Relaxed point defects in TiSi17N24 (Pm)

Each is one defect in a periodic cell, named by the atoms that it adds and removes. Nearby atoms may have rearranged, and its site needn't be the most stable one. Unless it was free, the lattice is the bulk crystal's, which may come from another functional.

N in place of one Si atom (N73Si50Ti3, charge -3), loosely relaxed in r2SCAN:
126
Lattice="3.7941 -8.7861 -6.6121 -7.6283 -8.7861 -0.0231 -3.8342 8.7861 -6.6352" pbc="T T T"
N -2.494 -2.945 -13.082
Si -2.463 -4.4 -12.116
Si -2.484 -1.504 -12.099
Si -5.438 -4.392 -11.755
Si -5.406 -7.315 -11.748
N -6.214 -8.789 -11.398
N -6.271 -5.856 -11.334
N -3.814 -7.311 -11.092
N -3.842 -4.393 -11.07
N -1.04 -4.416 -11.133
N -1.125 -1.633 -11.098
N -3.869 -1.465 -11.058
N -1.138 1.588 -11.041
Si -7.837 -5.87 -10.58
Si -0.251 -2.986 -10.591
Ti -0.256 -0.021 -10.506
Si -3.702 -10.176 -9.344
Si -3.666 -7.267 -9.337
Si -3.648 -4.4 -9.334
Si -3.629 -1.463 -9.341
Si -3.614 1.47 -9.328
N -5.358 -10.316 -8.885
N -2.78 -8.756 -8.877
N -7.637 -5.892 -8.868
N -0.017 -5.891 -8.858
N -2.755 -5.814 -8.88
N -0.107 -3.062 -8.879
N -2.742 0.001 -8.866
N -2.883 -11.661 -8.809
N -7.624 -2.989 -8.822
N -2.856 -2.925 -8.824
N -7.659 0.014 -8.828
N -2.826 2.929 -8.793
N 0.008 -8.78 -8.66
N -5.171 -7.185 -8.739
N 0.101 -0.311 -8.708
N -5.275 -13.163 -8.62
N -5.214 -4.365 -8.614
N -5.213 -1.441 -8.622
N -5.209 1.472 -8.621
Si -6.176 -11.632 -8.16
Si -6.008 -5.908 -8.184
Si 1.569 -5.843 -8.151
Si -6.034 -2.93 -8.164
Si -6.084 0.011 -8.193
Si -6.045 2.948 -8.179
N -6.438 -9.685 -8.043
Si -1.455 -11.687 -7.814
Si -1.45 -8.768 -7.752
Si -1.407 -5.846 -7.815
Si -1.448 -2.959 -7.816
Si -9.027 -2.943 -7.816
Si -1.355 -0.063 -7.768
Si -9.025 0.008 -7.82
Si -1.377 2.912 -7.808
N -1.456 -13.145 -6.853
N -9.051 -4.416 -6.871
N -9.057 -1.478 -6.884
N -1.396 1.435 -6.86
N -9.063 1.491 -6.886
N -1.477 -10.25 -6.834
N -1.467 -7.286 -6.831
N -1.451 -4.4 -6.833
N -1.468 -1.515 -6.829
N -6.244 2.944 -6.471
N -6.22 -11.763 -6.426
N 1.363 -5.861 -6.424
N -6.256 -5.823 -6.444
N -6.244 -2.923 -6.45
N -6.187 0.007 -6.443
N 1.456 -8.789 -6.346
N -5.695 -8.762 -5.807
Si -6.244 -4.379 -5.485
Si 1.423 -4.409 -5.452
Si -6.277 -1.471 -5.516
Si -6.266 1.49 -5.526
Si -6.204 -10.306 -5.444
Si 1.356 -7.298 -5.446
Si -6.205 -7.234 -5.408
Si -1.634 -10.246 -5.103
Si -1.628 -7.308 -5.099
Si -9.223 -4.398 -5.14
Si -1.575 -4.387 -5.098
Si -9.226 -1.48 -5.143
Si -1.584 -1.482 -5.102
Si -1.578 1.47 -5.122
N -2.438 -8.776 -4.72
N -10.087 -2.951 -4.733
N -2.37 -0.001 -4.689
N -2.437 2.925 -4.681
N -2.43 -11.728 -4.638
N -2.421 -5.826 -4.619
N -2.423 -2.933 -4.632
N -4.827 -4.326 -4.467
N -4.896 -1.562 -4.502
N -7.634 -1.461 -4.468
N -4.886 1.598 -4.517
N -4.808 -13.237 -4.446
N -7.659 -7.261 -4.427
N -0.032 -7.32 -4.409
N -7.636 -4.367 -4.433
N 0.022 -4.406 -4.409
N -0.024 -1.505 -4.415
N -4.968 -10.554 -4.299
N -4.975 -6.987 -4.273
Ti -4.297 -8.771 -4.157
Si -4.028 -2.917 -3.965
Si -4.028 2.959 -3.97
Si -4.002 -11.818 -3.894
Si -4.003 -5.728 -3.894
Ti -4.095 0.02 -3.909
Si -7.421 -7.29 -2.718
Si 0.217 -4.39 -2.684
Si -7.484 -4.349 -2.691
Si 0.219 -1.466 -2.705
N -6.604 -8.773 -2.234
N -6.65 -5.811 -2.173
N -3.799 -5.759 -2.185
N -3.84 -2.888 -2.241
N 1.005 -2.936 -2.152
N -1.383 -4.374 -2
N -1.372 -1.457 -1.962
N -1.37 1.467 -1.949
Si -2.24 -2.918 -1.553
Si -2.18 0.008 -1.461
Si -5.219 -5.827 -1.186

N in place of one Si atom (N73Si50Ti3, charge -2, atomic moments summing to 0.7 μB), loosely relaxed in r2SCAN:
126
Lattice="3.7941 -8.7861 -6.6121 -7.6283 -8.7861 -0.0231 -3.8342 8.7861 -6.6352" pbc="T T T"
N -2.483 -2.942 -13.076
Si -2.461 -4.399 -12.113
Si -2.486 -1.503 -12.097
Si -5.4 -7.306 -11.751
Si -5.434 -4.388 -11.755
N -6.214 -8.786 -11.395
N -6.267 -5.852 -11.333
N -3.816 -7.31 -11.086
N -3.84 -4.39 -11.067
N -1.039 -4.406 -11.119
N -1.114 -1.618 -11.085
N -3.863 -1.463 -11.051
N -1.119 1.583 -11.061
Si -7.832 -5.859 -10.584
Si -0.241 -2.986 -10.584
Ti -0.258 -0.01 -10.546
Si -3.716 -10.172 -9.33
Si -3.668 -7.264 -9.332
Si -3.643 -4.397 -9.332
Si -3.624 -1.463 -9.334
Si -3.615 1.474 -9.327
N -2.803 -8.76 -8.859
N -7.64 -5.897 -8.871
N -0.017 -5.881 -8.854
N -2.757 -5.814 -8.875
N -0.082 -3.03 -8.863
N -2.728 0.005 -8.867
N -2.906 -11.658 -8.794
N -5.397 -10.296 -8.794
N -7.625 -2.987 -8.826
N -2.841 -2.923 -8.824
N -7.655 0.009 -8.834
N -2.823 2.932 -8.8
N -7.488 -8.989 -8.717
N 0.001 -8.777 -8.663
N -5.177 -7.194 -8.735
N -5.256 -13.194 -8.634
N -5.21 -4.364 -8.612
N -5.206 -1.443 -8.614
N -5.205 1.466 -8.615
Si -6.133 -11.742 -8.157
Si -6.008 -5.905 -8.188
Si 1.568 -5.871 -8.154
Si -6.035 -2.93 -8.161
Si -6.08 0.007 -8.185
Si -6.044 2.944 -8.179
N -6.479 -9.643 -8.079
Si -1.46 -11.686 -7.808
Si -1.409 -5.847 -7.81
Si -1.442 -2.957 -7.806
Si -9.029 -2.942 -7.822
Si -9.026 0.009 -7.827
Si -1.381 2.922 -7.809
Si -1.455 -8.77 -7.748
Si -1.369 -0.039 -7.744
N -1.456 -13.148 -6.855
N -9.057 -4.408 -6.87
N -9.06 -1.476 -6.888
N -9.061 1.486 -6.886
N -1.404 1.451 -6.853
N -1.476 -10.25 -6.829
N -1.465 -7.288 -6.829
N -1.445 -4.397 -6.833
N -1.451 -1.503 -6.833
N -6.26 -5.827 -6.451
N -6.242 2.946 -6.468
N -6.228 -11.762 -6.437
N 1.367 -5.862 -6.428
N -6.254 -2.923 -6.445
N -6.198 0.004 -6.435
N 1.461 -8.793 -6.347
N -5.736 -8.77 -5.896
Si 1.352 -7.3 -5.454
Si -6.243 -4.385 -5.491
Si 1.416 -4.41 -5.452
Si -6.289 -1.474 -5.504
Si -6.268 1.491 -5.523
Si -6.214 -10.303 -5.442
Si -6.212 -7.246 -5.427
Si -9.228 -1.481 -5.16
Si -1.628 -10.248 -5.098
Si -1.624 -7.306 -5.097
Si -9.22 -4.397 -5.14
Si -1.58 -4.387 -5.097
Si -1.586 -1.481 -5.101
Si -1.58 1.476 -5.115
N -2.434 -8.776 -4.716
N -10.076 -2.943 -4.712
N -2.371 0 -4.694
N -2.435 2.931 -4.672
N -2.428 -11.727 -4.636
N -2.421 -5.828 -4.62
N -2.429 -2.931 -4.64
N -4.812 -13.233 -4.452
N -4.832 -4.336 -4.464
N -4.909 -1.567 -4.49
N -4.888 1.598 -4.511
N -7.656 -7.267 -4.43
N -0.025 -7.32 -4.409
N -7.632 -4.369 -4.438
N 0.019 -4.405 -4.412
N -7.655 -1.458 -4.45
N -0.026 -1.51 -4.414
N -4.962 -10.545 -4.32
N -4.965 -7.01 -4.303
Ti -4.28 -8.777 -4.154
Si -4.033 -2.922 -3.964
Si -4.029 2.959 -3.966
Si -4.001 -11.815 -3.898
Si -4.005 -5.74 -3.899
Ti -4.095 0.015 -3.914
Si -7.416 -7.298 -2.723
Si -7.459 -4.363 -2.707
Si 0.213 -4.389 -2.685
Si 0.214 -1.47 -2.703
N -6.604 -8.779 -2.237
N -6.64 -5.819 -2.182
N -3.799 -5.775 -2.19
N -3.847 -2.894 -2.238
N 1.005 -2.937 -2.158
N -1.386 -4.377 -2.001
N -1.379 -1.462 -1.967
N -1.37 1.455 -1.957
Si -2.244 -2.922 -1.552
Si -2.185 -0.001 -1.467
Si -5.213 -5.831 -1.186

Ti in place of one N atom (N71Si51Ti4, charge +1), loosely relaxed in r2SCAN:
126
Lattice="3.7941 -8.7861 -6.6121 -7.6283 -8.7861 -0.0231 -3.8342 8.7861 -6.6352" pbc="T T T"
N -2.488 -2.943 -13.071
Si -2.456 -4.391 -12.105
Si -2.475 -1.496 -12.102
Si -5.438 -4.379 -11.661
Si -5.446 -7.351 -11.636
N -6.169 -8.885 -11.305
N -1.08 1.67 -11.187
N -1.037 -4.39 -11.106
N -1.094 -1.598 -11.095
N -3.84 -1.463 -11.05
N -3.842 -7.317 -11.028
N -3.826 -4.385 -11.042
Si -0.228 -2.966 -10.575
Ti -0.28 0.028 -10.584
Si -7.877 -5.798 -10.44
Si -3.62 -10.25 -9.337
Si -3.611 -7.311 -9.312
Si -3.622 -4.389 -9.32
Si -3.623 -1.466 -9.332
Si -3.625 1.468 -9.332
N -2.777 -8.782 -8.851
N -0.031 -5.847 -8.857
N -7.662 -2.952 -8.888
N -0.026 -2.931 -8.855
N -2.777 0.006 -8.871
N -2.829 -11.715 -8.831
N -7.666 -5.854 -8.769
N -2.823 -5.847 -8.807
N -2.824 -2.929 -8.817
N -2.806 2.932 -8.843
N -7.623 -8.77 -8.733
N 0.017 -8.787 -8.688
N -5.232 -4.399 -8.656
N -7.63 0.022 -8.675
N -5.212 -13.177 -8.632
N -5.198 -10.243 -8.607
N -5.209 -7.318 -8.617
N -5.207 -1.458 -8.603
N -5.195 1.463 -8.59
Si -6.06 -11.707 -8.2
Si -6.041 -5.855 -8.153
Si 1.559 -5.851 -8.194
Si -6.065 -2.929 -8.199
Si -6.044 2.93 -8.179
Si -6.021 -8.785 -8.123
Si -6.016 0.002 -8.1
Si -1.436 -11.719 -7.803
Si -1.412 -8.785 -7.751
Si -1.408 -5.845 -7.8
Si -9.047 -2.946 -7.835
Si -1.41 -2.928 -7.805
Si -9.08 -0.007 -7.767
Si -1.422 -0.002 -7.759
Si -1.454 2.927 -7.749
N -9.093 -4.393 -6.858
N -9.091 -1.497 -6.869
N -1.535 -13.205 -6.85
N -1.457 -10.265 -6.839
N -1.436 -7.3 -6.84
N -1.426 -4.386 -6.849
N -1.454 -1.477 -6.841
N -9.2 1.503 -6.849
N -1.482 1.465 -6.824
N -6.271 -11.717 -6.481
N 1.38 -5.833 -6.464
N -6.262 -2.946 -6.476
N -6.304 2.942 -6.463
N -6.174 -8.78 -6.391
N 1.46 -8.784 -6.363
N -6.237 -5.846 -6.445
N -6.172 0.002 -6.369
Ti -3.221 -14.665 -5.935
Si -6.279 -10.28 -5.502
Si -6.274 -7.292 -5.49
Si 1.325 -7.283 -5.489
Si -6.242 -4.389 -5.498
Si 1.35 -4.374 -5.495
Si -6.264 -1.508 -5.496
Si -6.278 1.502 -5.486
Si -1.586 -10.227 -5.11
Si -1.597 -7.289 -5.114
Si -9.221 -4.415 -5.125
Si -1.597 -4.384 -5.118
Si -9.2 -1.548 -5.139
Si -1.599 -1.485 -5.112
Si -1.603 1.464 -5.097
N -2.374 -8.756 -4.683
N -2.431 -5.837 -4.663
N -10.047 -2.974 -4.654
N -2.374 -0.012 -4.672
N -4.813 -13.181 -4.557
N -2.408 -11.659 -4.631
N -2.431 -2.939 -4.641
N -2.424 2.922 -4.631
N -4.909 -10.392 -4.482
N -4.914 -7.177 -4.457
N -7.622 -4.405 -4.453
N -4.837 -4.392 -4.472
N -4.902 -1.619 -4.472
N -4.908 1.62 -4.481
N -7.643 -7.315 -4.441
N -0.015 -7.291 -4.415
N -0.003 -4.398 -4.428
N -7.625 -1.502 -4.443
N -0.016 -1.484 -4.423
Si -4.011 -11.742 -3.981
Si -4.018 -5.816 -3.979
Si -4.029 2.972 -3.965
Ti -4.099 -8.784 -3.915
Si -4.024 -2.971 -3.946
Ti -4.109 0 -3.934
Si -7.417 -7.328 -2.732
Si -7.423 -4.386 -2.737
Si 0.201 -4.396 -2.704
Si 0.209 -1.484 -2.708
N -6.584 -8.799 -2.254
N -3.795 -5.854 -2.255
N -6.629 -5.855 -2.195
N -3.828 -2.948 -2.22
N 1.018 -2.945 -2.209
N -1.381 -4.395 -1.988
N -1.365 -1.472 -1.964
N -1.358 1.464 -1.957
Si -2.228 -2.934 -1.543
Si -2.176 -0.008 -1.481
Si -5.165 -5.855 -1.243

Ti in place of one N atom (N71Si51Ti4, charge +3, atomic moments summing to 1.6 μB), relaxed in r2SCAN:
126
Lattice="3.7941 -8.7861 -6.6121 -7.6283 -8.7861 -0.0231 -3.8342 8.7861 -6.6352" pbc="T T T"
N -2.468 -2.951 -13.076
Si -2.432 -4.398 -12.114
Si -2.467 -1.507 -12.108
Si -5.397 -7.281 -11.712
Si -5.391 -4.425 -11.716
N -6.188 -8.77 -11.302
N -1.074 1.686 -11.183
N -3.812 -4.409 -11.053
N -1.026 -4.383 -11.105
N -1.09 -1.583 -11.092
N -3.835 -1.484 -11.056
N -3.829 -7.293 -11.044
Si -0.231 -2.955 -10.567
Ti -0.287 0.024 -10.542
Si -8.685 -5.798 -10.124
Si -3.612 1.423 -9.376
Si -3.617 -10.242 -9.336
Si -3.613 -7.312 -9.32
Si -3.622 -4.397 -9.324
Si -3.615 -1.485 -9.339
N -2.601 2.942 -9.029
N -7.664 -2.959 -8.867
N -2.752 -0.004 -8.891
N -2.823 -11.71 -8.821
N -2.779 -8.777 -8.849
N -7.692 -5.851 -8.778
N -2.831 -5.852 -8.804
N -0.042 -5.849 -8.849
N -2.823 -2.942 -8.819
N -0.033 -2.922 -8.849
N -5.221 -13.167 -8.658
N -7.626 -8.757 -8.707
N 0.014 -8.807 -8.689
N -5.244 -4.401 -8.681
N -7.604 0.039 -8.674
N -5.203 -10.231 -8.621
N -5.223 -7.309 -8.645
N -5.197 -1.461 -8.609
N -5.137 1.477 -8.581
Si -6.062 -11.694 -8.223
Si -6.048 -5.852 -8.184
Si 1.556 -5.852 -8.25
Si -6.057 -2.931 -8.19
Si -6.027 2.926 -8.187
Si -6.011 -8.777 -8.118
Si -5.989 0 -8.093
Si -1.423 -11.708 -7.805
Si -1.413 -8.792 -7.75
Si -1.422 -5.853 -7.8
Si -9.045 -2.928 -7.808
Si -1.414 -2.934 -7.801
Si -9.06 -0.011 -7.773
Si -1.426 -0.013 -7.735
Si -1.375 2.933 -7.621
N -9.099 -1.477 -6.851
N -9.187 1.51 -6.855
N -1.525 -13.211 -6.842
N -1.457 -10.272 -6.83
N -1.424 -7.307 -6.839
N -9.121 -4.375 -6.816
N -1.414 -4.396 -6.848
N -1.466 -1.484 -6.83
N -1.517 1.459 -6.786
N -6.248 -11.706 -6.496
N -6.267 -5.845 -6.467
N 1.509 -5.835 -6.49
N -6.262 -2.946 -6.472
N -6.286 2.94 -6.477
N -6.157 -8.777 -6.386
N 1.482 -8.797 -6.379
N -6.147 0.003 -6.367
Ti -3.58 -14.63 -6.156
Si -6.257 -10.274 -5.5
Si -6.264 -7.286 -5.492
Si 1.329 -7.312 -5.534
Si -6.235 -4.391 -5.5
Si 1.339 -4.353 -5.545
Si -6.26 -1.507 -5.49
Si -6.251 1.504 -5.492
Si -1.587 -10.272 -5.104
Si -1.602 -7.315 -5.122
Si -9.221 -4.38 -5.07
Si -1.604 -4.396 -5.126
Si -9.212 -1.478 -5.116
Si -1.593 -1.49 -5.097
Si -1.604 1.465 -5.046
N -2.363 -8.789 -4.668
N -2.412 -5.856 -4.653
N -2.41 -11.748 -4.636
N -2.417 -2.951 -4.628
N -10.044 -2.923 -4.629
N -2.365 -0.018 -4.642
N -2.413 2.94 -4.594
N -4.819 -13.222 -4.541
N -4.887 -10.417 -4.478
N -4.906 -7.182 -4.457
N -4.828 -4.405 -4.476
N 0.012 -4.405 -4.456
N -4.901 -1.629 -4.462
N -4.896 1.622 -4.478
N -7.627 -7.301 -4.432
N 0.004 -7.298 -4.446
N -7.606 -4.399 -4.44
N -7.63 -1.472 -4.441
N 0.002 -1.488 -4.427
Si -3.999 -11.766 -3.955
Si -4.007 -5.825 -3.984
Si -4.032 2.977 -3.958
Ti -4.096 -8.794 -3.914
Si -4.018 -2.981 -3.945
Ti -4.112 -0.008 -3.934
Si -7.41 -7.331 -2.728
Si -7.419 -4.368 -2.729
Si 0.208 -4.347 -2.744
Si 0.224 -1.472 -2.714
N -6.564 -8.791 -2.256
N -3.781 -5.857 -2.256
N -3.81 -2.974 -2.215
N 1.04 -2.937 -2.216
N -6.67 -5.848 -2.092
N -1.329 -4.414 -1.981
N -1.349 -1.48 -1.974
N -1.363 1.455 -1.983
Si -2.206 -2.939 -1.545
Si -2.176 -0.022 -1.506
Si -5.136 -5.852 -1.227

Ti in place of one N atom (N71Si51Ti4, charge +5), relaxed in r2SCAN:
126
Lattice="3.7941 -8.7861 -6.6121 -7.6283 -8.7861 -0.0231 -3.8342 8.7861 -6.6352" pbc="T T T"
N -2.484 -2.963 -13.068
Si -2.427 -4.408 -12.116
Si -2.474 -1.528 -12.093
Si -5.387 -7.352 -11.707
Si -5.381 -4.362 -11.715
N -6.206 -8.793 -11.296
N -0.997 1.715 -11.306
N -3.822 -4.416 -11.055
N -1.027 -4.392 -11.105
N -1.087 -1.6 -11.084
N -3.838 -7.292 -11.047
N -3.841 -1.49 -11.049
Si -0.224 -2.969 -10.561
Ti -0.307 0.013 -10.541
Si -8.638 -5.797 -10.181
Si -3.605 1.425 -9.374
Si -3.61 -10.228 -9.339
Si -3.609 -7.31 -9.309
Si -3.622 -4.391 -9.311
Si -3.616 -1.484 -9.334
N -2.57 2.936 -9.073
N -2.761 -8.769 -8.856
N -7.666 -2.959 -8.876
N -2.731 -0.001 -8.917
N -2.815 -11.7 -8.832
N -7.673 -5.856 -8.815
N -0.04 -5.851 -8.849
N -2.827 -5.848 -8.808
N -2.814 -2.941 -8.824
N -0.012 -2.942 -8.844
N -7.622 -8.762 -8.715
N 0.041 -8.788 -8.681
N -5.221 -7.308 -8.651
N -5.245 -4.395 -8.685
N -5.191 -10.225 -8.611
N -5.199 -1.456 -8.605
N -7.616 0.064 -8.643
N -5.128 1.477 -8.573
N -5.144 -13.182 -8.531
Si 1.541 -5.852 -8.262
Si -6.051 -11.672 -8.197
Si -6.039 -5.849 -8.187
Si -6.058 -2.926 -8.188
Si -6.018 2.922 -8.183
Si -6.008 -8.771 -8.116
Si -5.987 0.003 -8.084
Si -1.433 -11.687 -7.807
Si -1.428 -5.849 -7.793
Si -9.046 -2.937 -7.813
Si -1.406 -2.934 -7.799
Si -9.081 -0.032 -7.77
Si -1.398 -8.781 -7.75
Si -1.422 -0.015 -7.739
Si -1.361 2.928 -7.656
N -1.62 -13.226 -6.826
N -1.458 -10.263 -6.827
N -1.406 -7.3 -6.833
N -9.12 -4.39 -6.829
N -1.4 -4.396 -6.844
N -9.114 -1.488 -6.846
N -1.467 -1.483 -6.832
N -9.289 1.525 -6.835
N -1.515 1.465 -6.8
Ti -3.8 -14.628 -6.469
N -6.265 -11.686 -6.485
N -6.27 -5.841 -6.47
N 1.536 -5.826 -6.486
N -6.266 -2.944 -6.47
N -6.317 2.933 -6.476
N -6.163 -8.765 -6.386
N 1.472 -8.816 -6.357
N -6.152 0.001 -6.359
Si -6.266 -10.253 -5.494
Si -6.266 -7.279 -5.494
Si 1.315 -7.33 -5.53
Si -6.231 -4.388 -5.505
Si 1.314 -4.322 -5.537
Si -6.257 -1.507 -5.485
Si -6.244 1.499 -5.496
Si -1.588 -10.249 -5.099
Si -1.606 -7.309 -5.116
Si -9.22 -4.393 -5.087
Si -1.613 -4.391 -5.123
Si -9.211 -1.502 -5.111
Si -1.598 -1.49 -5.099
Si -1.607 1.464 -5.063
N -2.371 -8.777 -4.655
N -4.779 -13.224 -4.624
N -2.419 -11.732 -4.639
N -2.418 -5.853 -4.649
N -2.422 -2.95 -4.62
N -10.033 -2.945 -4.613
N -2.361 -0.013 -4.637
N -2.398 2.934 -4.56
N -4.893 -10.404 -4.476
N -4.842 -4.405 -4.457
N 0.007 -4.407 -4.454
N -4.897 1.618 -4.478
N -7.636 -7.296 -4.428
N 0.009 -7.293 -4.444
N -4.926 -7.176 -4.43
N -7.609 -4.405 -4.44
N -4.902 -1.627 -4.449
N -7.631 -1.468 -4.44
N -0.005 -1.485 -4.424
Si -4.005 -11.748 -3.961
Si -4.011 -5.822 -3.981
Si -4.035 2.97 -3.961
Ti -4.105 -8.785 -3.893
Si -4.022 -2.981 -3.936
Ti -4.107 -0.009 -3.929
Si -7.387 -7.349 -2.745
Si -7.395 -4.351 -2.75
Si 0.213 -4.357 -2.743
Si 0.223 -1.487 -2.718
N -6.56 -8.802 -2.268
N -3.781 -5.855 -2.244
N -3.815 -2.984 -2.198
N 1.048 -2.947 -2.23
N -6.674 -5.848 -2.059
N -1.321 -4.421 -1.971
N -1.34 -1.487 -1.955
N -1.281 1.472 -1.843
Si -2.204 -2.949 -1.536
Si -2.164 -0.045 -1.469
Si -5.116 -5.854 -1.215

Ti in place of one N atom (N71Si51Ti4, charge +7), loosely relaxed in r2SCAN:
126
Lattice="3.7941 -8.7861 -6.6121 -7.6283 -8.7861 -0.0231 -3.8342 8.7861 -6.6352" pbc="T T T"
N -2.414 -2.95 -13.144
Si -2.451 -1.578 -12.091
Si -5.424 -7.273 -11.777
N -6.169 -8.735 -11.3
N -6.248 -5.76 -11.249
N -0.951 -4.397 -11.182
N -1.098 1.613 -11.12
N -3.863 -6.924 -11.029
N -3.875 -1.892 -11.018
N -1.128 -1.647 -11.039
Ti -4.6 -4.364 -10.671
Si -0.177 -2.955 -10.564
Ti -0.297 -0.019 -10.564
Si -7.903 -5.888 -10.502
Si -3.629 -10.238 -9.351
Si -3.637 -7.301 -9.285
Si -3.638 -1.494 -9.27
Si -3.604 1.444 -9.338
N -2.832 -11.71 -8.875
N -2.787 -8.766 -8.873
N 0.01 -2.978 -8.855
N -2.78 -0.034 -8.879
N -2.778 2.924 -8.886
N -7.663 -5.804 -8.84
N 0.01 -5.839 -8.849
N -7.662 -2.974 -8.837
N -7.622 -8.779 -8.738
N 0.017 -8.82 -8.668
N -2.819 -5.895 -8.676
N -2.818 -2.911 -8.681
N -7.616 0.006 -8.704
N -5.173 -13.198 -8.601
N -5.196 -10.253 -8.612
N -5.234 -7.322 -8.634
N -5.115 -4.388 -8.622
N -5.223 -1.456 -8.591
N -5.19 1.449 -8.636
Si -6.071 2.885 -8.281
Si -6.014 -11.728 -8.21
Si 1.616 -5.883 -8.178
Si -6.02 -8.807 -8.121
Si -6.092 -5.911 -8.149
Si -3.353 -4.403 -8.095
Si -6.095 -2.87 -8.137
Si -6.022 0.026 -8.091
Si -1.444 -11.706 -7.872
Si -1.424 -8.81 -7.752
Si -1.3 -5.963 -7.778
Si -9.079 -2.935 -7.785
Si -1.295 -2.851 -7.783
Si -9.058 -0.005 -7.78
Si -1.417 0.008 -7.755
Si -1.449 2.939 -7.765
N -1.691 -13.187 -6.875
N -9.109 -4.391 -6.856
N -1.708 -4.406 -6.9
N -9.101 -1.474 -6.859
N -9.094 1.504 -6.869
N -1.484 -10.312 -6.844
N -1.416 -7.357 -6.795
N -1.4 -1.456 -6.809
N -1.472 1.481 -6.846
N -6.318 -11.74 -6.498
N 1.304 -5.881 -6.465
N -6.232 -5.835 -6.462
N -6.24 -2.931 -6.451
N -6.2 2.934 -6.534
N -6.163 -8.791 -6.398
N 1.441 -8.854 -6.318
N -6.187 0.052 -6.349
Si -5.522 4.386 -6.056
Si -2.87 -13.191 -5.629
Si 1.337 -4.413 -5.569
Si -6.291 -10.286 -5.522
Si -6.26 -7.305 -5.499
Si 1.339 -7.33 -5.48
Si -6.247 -4.387 -5.489
Si -6.258 -1.463 -5.479
Si -6.237 1.561 -5.481
Si -1.602 -10.312 -5.137
Si -1.58 -7.358 -5.067
Si -9.213 -4.386 -5.125
Si -1.621 -4.41 -5.06
Si -1.583 -1.467 -5.076
Si -9.208 -1.45 -5.134
Si -1.591 1.469 -5.114
N -4.604 -13.19 -4.779
N -10.023 -2.914 -4.653
N -2.374 0.002 -4.672
N -2.418 -11.83 -4.611
N -2.331 -8.856 -4.639
N -2.4 -5.88 -4.597
N -2.406 -2.943 -4.606
N -2.399 2.934 -4.631
N -4.892 -10.42 -4.52
N -7.634 -7.316 -4.46
N -4.882 -7.193 -4.497
N -7.622 -4.381 -4.467
N -4.807 -4.4 -4.532
N 0.021 -4.418 -4.452
N -4.894 -1.605 -4.472
N 0.006 -7.39 -4.407
N 0.005 -1.485 -4.421
N -7.632 -1.397 -4.45
N -4.929 1.634 -4.414
Si -4.034 -5.826 -3.98
Si -4.034 -2.973 -3.98
Si -4.081 -11.704 -3.865
Ti -4.101 -8.791 -3.926
Ti -4.096 0 -3.922
Si -3.975 2.941 -3.95
Si -7.413 -4.399 -2.762
Si -7.417 -7.343 -2.743
Si 0.239 -4.404 -2.713
Si 0.24 -1.469 -2.717
N -6.548 -8.793 -2.277
N -6.621 -5.869 -2.266
N -3.836 -5.827 -2.25
N 1.062 -2.949 -2.253
N -3.836 -2.976 -2.249
N -1.347 -1.467 -2
N -1.329 -4.4 -1.897
N -1.347 1.431 -1.941
Si -2.235 -2.896 -1.647
Si -2.168 -0.027 -1.46
Si -5.238 -5.887 -1.259
